Relaxed structures: R-3c Fe2O3(0001) on P6322 BaAl2O4(10-10)

2 cells of Fe2O3(0001) on 1 of BaAl2O4(10-10), with [1-210] along [1-210]; the film is strained by +3.8% and +2.5% in the plane and −1.8% along its normal. The learned potential PET-MAD placed the film on the substrate, for up to three pairs of terminations. DFT then relaxed up to 6 Å on each side of the interface, with the rest of the substrate held and the rest of the film rigid, and the same atoms of each slab alone.

The interface (20 Al, 10 Ba, 40 Fe and 100 O atoms), relaxed in r2SCAN+rVV10:
170
Lattice="5.1834 0 0 0 8.8667 0 0 0 56" pbc="T T F"
O 4.153 0.147 6.614
O 1.029 4.288 6.608
Ba 2.593 2.218 6.724
Ba 2.594 6.656 6.846
O 0 6.649 7.873
Al 0.137 4.872 7.962
Al 5.048 8.427 7.966
O 1.555 0.036 8.165
O 3.63 4.395 8.161
O 2.595 2.217 9.533
O 1.014 4.578 9.481
O 4.169 8.718 9.482
Al 2.537 0.462 9.56
Al 2.648 3.971 9.558
Ba 0 6.651 11.013
O 1.783 0.033 11.075
Ba 0 2.219 11.061
O 3.397 4.4 11.075
Al 2.592 4.911 12.544
O 2.592 6.65 12.544
Al 2.592 8.389 12.544
O 4.272 0 12.626
O 0.911 4.433 12.626
O 1.68 0 13.958
Al 0 0.477 14.04
O 0 2.217 14.04
Al 0 3.956 14.04
O 3.503 4.433 13.958
O 4.415 0 15.536
Ba 2.592 2.217 15.536
O 0.769 4.433 15.536
Ba 2.592 6.65 15.536
Al 0 4.911 17.033
O 0 6.65 17.033
Al 0 8.389 17.033
O 1.68 0 17.115
O 3.503 4.433 17.115
O 4.272 0 18.447
O 0.911 4.433 18.447
Al 2.592 0.477 18.529
O 2.592 2.217 18.529
Al 2.592 3.956 18.529
O 1.823 0 20.025
Ba 0 2.217 20.025
O 3.361 4.433 20.025
Ba 0 6.65 20.025
Al 2.592 4.911 21.522
O 2.592 6.65 21.522
Al 2.592 8.389 21.522
O 4.272 0 21.604
O 0.911 4.433 21.604
O 1.69 0.024 22.937
O 3.508 4.441 22.938
Al 5.181 0.471 23.022
O 5.163 2.219 23.013
Al 0.005 3.967 23.023
Ba 2.55 2.235 24.376
O 0.799 4.493 24.478
Ba 2.768 6.664 24.477
O 4.423 8.78 24.489
Al 0.295 5.091 26.046
O 0.663 6.788 25.97
Al 0.008 8.399 26.031
O 1.256 0.662 26.368
O 3.783 4.987 26.384
O 3.405 2.278 26.872
O 3.739 8.321 27.084
O 1.241 4.105 27.186
Al 2.624 0.832 27.367
Al 2.998 3.864 27.396
Fe 3.753 7.862 28.915
Fe 0.889 3.651 28.994
O 2.687 0.648 29.193
O 2.832 3.66 29.223
O 0.162 2.037 29.404
O 2.784 6.417 29.422
O 0.292 8.079 29.429
O 0.015 5.149 29.5
Fe 3.618 2.109 30.212
Fe 1.081 6.556 30.243
Fe 0.985 0.643 30.625
Fe 3.637 5.137 30.737
O 2.002 2.134 31.525
O 4.393 0.764 31.56
O 4.382 3.494 31.584
O 1.839 5.183 31.606
O 4.6 6.58 31.648
O 1.831 7.964 31.577
Fe 1.009 3.606 32.385
Fe 3.589 8.063 32.4
Fe 3.605 2.159 33.033
Fe 1.006 6.585 33.05
O 2.802 0.516 33.794
O 0.212 2.318 33.842
O 2.623 3.634 33.817
O 0.21 4.95 33.794
O 2.803 6.751 33.842
O 0.031 8.067 33.817
Fe 1.012 0.68 34.61
Fe 3.604 5.114 34.61
Fe 0.994 3.631 35.269
Fe 3.585 8.064 35.269
O 1.795 1.995 36.036
O 4.387 6.428 36.036
O 4.567 0.677 36.06
O 4.386 3.795 36.085
O 1.976 5.111 36.06
O 1.795 8.228 36.085
Fe 3.586 2.158 36.852
Fe 0.995 6.591 36.852
Fe 1.013 0.675 37.511
Fe 3.604 5.109 37.511
O 2.803 0.84 38.326
O 0.031 2.156 38.301
O 2.802 3.472 38.278
O 0.212 5.274 38.326
O 2.623 6.589 38.301
O 0.21 7.905 38.278
Fe 1.012 3.636 39.093
Fe 3.604 8.069 39.093
Fe 3.585 2.153 39.753
Fe 0.994 6.586 39.753
O 4.387 0.517 40.52
O 4.567 3.633 40.544
O 1.795 4.95 40.52
O 1.976 8.066 40.544
O 1.795 2.317 40.568
O 4.386 6.751 40.568
Fe 0.995 0.68 41.335
Fe 3.586 5.113 41.335
Fe 1.013 3.631 41.995
Fe 3.604 8.064 41.995
O 2.623 0.678 42.785
O 0.21 1.994 42.762
O 2.803 3.796 42.809
O 0.031 5.112 42.785
O 2.802 6.428 42.762
O 0.212 8.229 42.809
Fe 3.604 2.158 43.577
Fe 1.012 6.592 43.577
Fe 0.994 0.675 44.236
Fe 3.585 5.109 44.236
O 1.976 2.155 45.027
O 4.387 3.473 45.004
O 4.567 6.588 45.027
O 1.795 7.906 45.004
O 4.386 0.84 45.052
O 1.795 5.273 45.052
Fe 0.994 3.637 45.826
Fe 3.586 8.07 45.826
Fe 3.592 2.16 46.388
Fe 1 6.594 46.388
O 2.791 0.565 47.221
O 0.196 2.274 47.241
O 2.608 3.631 47.228
O 0.199 4.998 47.221
O 2.788 6.707 47.241
O 0.017 8.064 47.228
Fe 0.986 0.678 48.21
Fe 3.578 5.112 48.21
Fe 0.978 3.636 48.585
Fe 3.57 8.07 48.585
O 4.528 0.644 49.399
O 1.775 2.099 49.402
O 4.429 3.739 49.407
O 1.936 5.077 49.399
O 4.367 6.533 49.402
O 1.838 8.172 49.407
Fe 3.569 2.164 49.463
Fe 0.978 6.597 49.463

The strained slab of R-3c Fe2O3(0001) alone (40 Fe and 60 O atoms), relaxed in r2SCAN+rVV10:
100
Lattice="5.1834 0 0 0 8.8667 0 0 0 33.6" pbc="T T F"
Fe 1.034 3.632 6.717
Fe 3.626 8.066 6.717
O 2.658 0.713 6.772
O 0.172 2.055 6.766
O 2.831 3.695 6.767
O 0.066 5.147 6.772
O 2.764 6.489 6.766
O 0.239 8.129 6.767
Fe 3.623 2.155 7.569
Fe 1.031 6.588 7.569
Fe 1.024 0.68 8.008
Fe 3.615 5.114 8.008
O 4.428 3.531 8.949
O 1.836 7.964 8.95
O 4.412 0.768 8.957
O 1.984 2.169 8.957
O 1.82 5.202 8.957
O 4.576 6.602 8.957
Fe 1.013 3.635 9.809
Fe 3.605 8.069 9.809
Fe 3.61 2.163 10.398
Fe 1.018 6.596 10.398
O 2.807 0.526 11.172
O 0.216 2.327 11.219
O 2.627 3.643 11.195
O 0.215 4.959 11.172
O 2.808 6.761 11.219
O 0.036 8.076 11.195
Fe 1.017 0.69 11.987
Fe 3.609 5.123 11.987
Fe 0.998 3.64 12.646
Fe 3.59 8.073 12.646
O 4.572 0.687 13.437
O 1.8 2.004 13.413
O 1.98 5.12 13.437
O 4.392 6.437 13.413
O 4.391 3.804 13.462
O 1.799 8.238 13.462
Fe 3.591 2.167 14.229
Fe 0.999 6.601 14.229
Fe 1.017 0.684 14.888
Fe 3.609 5.118 14.888
O 2.808 0.85 15.703
O 0.036 2.165 15.678
O 2.807 3.481 15.655
O 0.216 5.283 15.703
O 2.627 6.599 15.678
O 0.215 7.915 15.655
Fe 1.017 3.645 16.471
Fe 3.609 8.079 16.471
Fe 3.59 2.162 17.13
Fe 0.998 6.596 17.13
O 4.392 0.526 17.897
O 1.799 2.327 17.945
O 4.572 3.642 17.921
O 1.8 4.96 17.897
O 4.391 6.76 17.945
O 1.98 8.076 17.921
Fe 0.999 0.689 18.713
Fe 3.591 5.123 18.713
Fe 1.017 3.64 19.372
Fe 3.609 8.073 19.372
O 0.215 2.003 20.139
O 2.807 6.437 20.139
O 2.627 0.688 20.162
O 2.808 3.805 20.187
O 0.036 5.121 20.162
O 0.216 8.239 20.187
Fe 3.609 2.168 20.954
Fe 1.017 6.601 20.954
Fe 0.998 0.685 21.614
Fe 3.59 5.118 21.614
O 4.391 0.849 22.429
O 1.98 2.164 22.404
O 4.392 3.482 22.381
O 1.799 5.282 22.429
O 4.572 6.598 22.404
O 1.8 7.915 22.381
Fe 0.999 3.646 23.203
Fe 3.591 8.08 23.203
Fe 3.596 2.17 23.765
Fe 1.004 6.603 23.765
O 2.795 0.574 24.598
O 0.2 2.284 24.618
O 2.613 3.64 24.605
O 0.203 5.007 24.598
O 2.792 6.717 24.618
O 0.021 8.073 24.605
Fe 0.99 0.688 25.587
Fe 3.582 5.121 25.587
Fe 0.983 3.646 25.962
Fe 3.575 8.079 25.962
O 4.532 0.653 26.776
O 1.78 2.109 26.779
Fe 3.574 2.173 26.84
O 4.434 3.748 26.784
O 1.94 5.086 26.776
O 4.371 6.542 26.779
Fe 0.982 6.607 26.84
O 1.842 8.182 26.784

The interface (20 Al, 10 Ba, 40 Fe and 100 O atoms), relaxed in r2SCAN+rVV10:
170
Lattice="5.1834 0 0 0 8.8667 0 0 0 57.6" pbc="T T F"
O 0.01 6.65 7.192
O 1.659 0.217 7.341
O 3.529 4.227 7.343
Al 4.998 5.011 7.503
Al 0.196 8.29 7.507
O 4.262 0.03 8.636
O 0.925 4.395 8.634
Al 2.592 0.54 8.762
Al 2.598 3.892 8.762
O 2.599 2.216 9.238
O 3.361 4.617 10.195
O 1.825 8.683 10.193
Ba 0.003 2.218 10.255
Ba 5.183 6.651 10.468
Al 2.599 4.919 11.742
Al 2.585 8.382 11.742
O 4.266 0 11.826
O 0.919 4.433 11.827
O 2.593 6.651 11.895
O 1.68 0 13.156
Al 0 0.477 13.239
O 0 2.217 13.239
Al 0 3.956 13.239
O 3.503 4.433 13.156
O 4.415 0 14.735
Ba 2.592 2.217 14.735
O 0.769 4.433 14.735
Ba 2.592 6.65 14.735
Al 0 4.911 16.231
O 0 6.65 16.231
Al 0 8.389 16.231
O 1.68 0 16.313
O 3.503 4.433 16.313
O 4.272 0 17.645
O 0.911 4.433 17.645
Al 2.592 0.477 17.727
O 2.592 2.217 17.727
Al 2.592 3.956 17.727
O 1.823 0 19.224
Ba 0 2.217 19.224
O 3.361 4.433 19.224
Ba 0 6.65 19.224
Al 2.592 4.911 20.72
O 2.592 6.65 20.72
Al 2.592 8.389 20.72
O 4.272 0 20.802
O 0.911 4.433 20.802
O 1.68 0 22.134
O 3.503 4.433 22.134
Al 0 0.477 22.216
O 0 2.217 22.216
Al 0 3.956 22.216
Ba 2.59 2.196 23.694
O 0.792 4.465 23.701
Ba 2.574 6.621 23.681
O 4.362 8.853 23.674
Al 0.025 4.888 25.228
O 4.951 6.619 25.193
Al 5.1 8.355 25.172
O 1.598 8.825 25.215
O 3.616 4.169 25.309
O 4.171 0.05 26.557
O 1.039 4.547 26.612
Al 2.459 0.397 26.671
Al 2.637 3.879 26.734
O 2.402 2.137 26.794
Ba 0.028 2.19 27.994
O 1.656 8.494 28.03
O 3.607 4.324 28.119
Ba 4.524 6.787 28.157
Fe 1.6 8.57 29.91
Fe 3.858 4.169 29.993
O 0.537 4.094 30.301
O 0.617 1.234 30.371
O 3.088 2.548 30.362
O 3.169 5.803 30.438
O 0.568 7.096 30.406
O 3.376 8.493 30.369
Fe 1.401 5.583 31.221
Fe 4.063 1.166 31.283
Fe 1.442 2.632 31.636
Fe 4.021 7.1 31.749
O 2.251 4.217 32.539
O 2.425 1.175 32.597
O 4.86 2.546 32.594
O 5.029 5.613 32.608
O 2.259 6.982 32.641
O 4.832 8.677 32.63
Fe 4.028 4.121 33.397
Fe 1.442 8.57 33.409
Fe 4.041 1.169 34.07
Fe 1.446 5.611 34.051
O 3.237 2.807 34.81
O 0.466 4.123 34.833
O 0.645 7.24 34.81
O 3.058 8.556 34.833
O 0.646 1.005 34.857
O 3.238 5.439 34.857
Fe 1.447 2.643 35.625
Fe 4.039 7.076 35.625
Fe 4.02 4.126 36.284
Fe 1.429 8.559 36.284
O 2.23 1.329 37.051
O 5.002 2.646 37.075
O 2.229 3.962 37.1
O 4.822 5.762 37.051
O 2.411 7.079 37.075
O 4.821 8.395 37.1
Fe 4.021 1.165 37.867
Fe 1.43 5.599 37.867
Fe 1.448 2.648 38.526
Fe 4.039 7.082 38.526
O 0.466 1.167 39.316
O 3.238 2.483 39.341
O 0.645 4.285 39.293
O 3.058 5.601 39.316
O 0.646 6.916 39.341
O 3.237 8.718 39.293
Fe 4.039 4.121 40.108
Fe 1.447 8.554 40.108
Fe 4.02 1.17 40.768
Fe 1.429 5.604 40.768
O 4.822 2.806 41.535
O 2.23 7.24 41.535
O 2.229 1.006 41.583
O 2.411 4.124 41.559
O 4.821 5.439 41.583
O 5.002 8.557 41.559
Fe 1.43 2.643 42.351
Fe 4.021 7.076 42.351
Fe 4.039 4.126 43.01
Fe 1.448 8.559 43.01
O 0.645 1.329 43.777
O 3.058 2.645 43.8
O 0.646 3.961 43.825
O 3.237 5.762 43.777
O 0.466 7.078 43.8
O 3.238 8.394 43.825
Fe 4.039 1.165 44.592
Fe 1.447 5.598 44.592
Fe 1.429 2.648 45.252
Fe 4.02 7.081 45.252
O 2.411 1.168 46.042
O 2.23 4.284 46.019
O 5.002 5.601 46.042
O 4.822 8.717 46.019
O 4.821 2.484 46.067
O 2.229 6.917 46.067
Fe 4.021 4.119 46.841
Fe 1.429 8.553 46.841
Fe 4.027 1.163 47.403
Fe 1.435 5.596 47.403
O 3.226 2.759 48.236
O 0.451 4.126 48.244
O 0.634 7.192 48.236
O 3.043 8.559 48.244
O 0.631 1.049 48.256
O 3.223 5.482 48.256
Fe 1.421 2.645 49.225
Fe 4.013 7.078 49.225
Fe 4.005 4.12 49.6
Fe 1.413 8.553 49.6
O 2.21 1.224 50.417
O 4.963 2.68 50.414
O 2.273 4.018 50.422
O 4.802 5.657 50.417
O 2.371 7.113 50.414
O 4.864 8.451 50.422
Fe 4.004 1.159 50.479
Fe 1.413 5.593 50.479
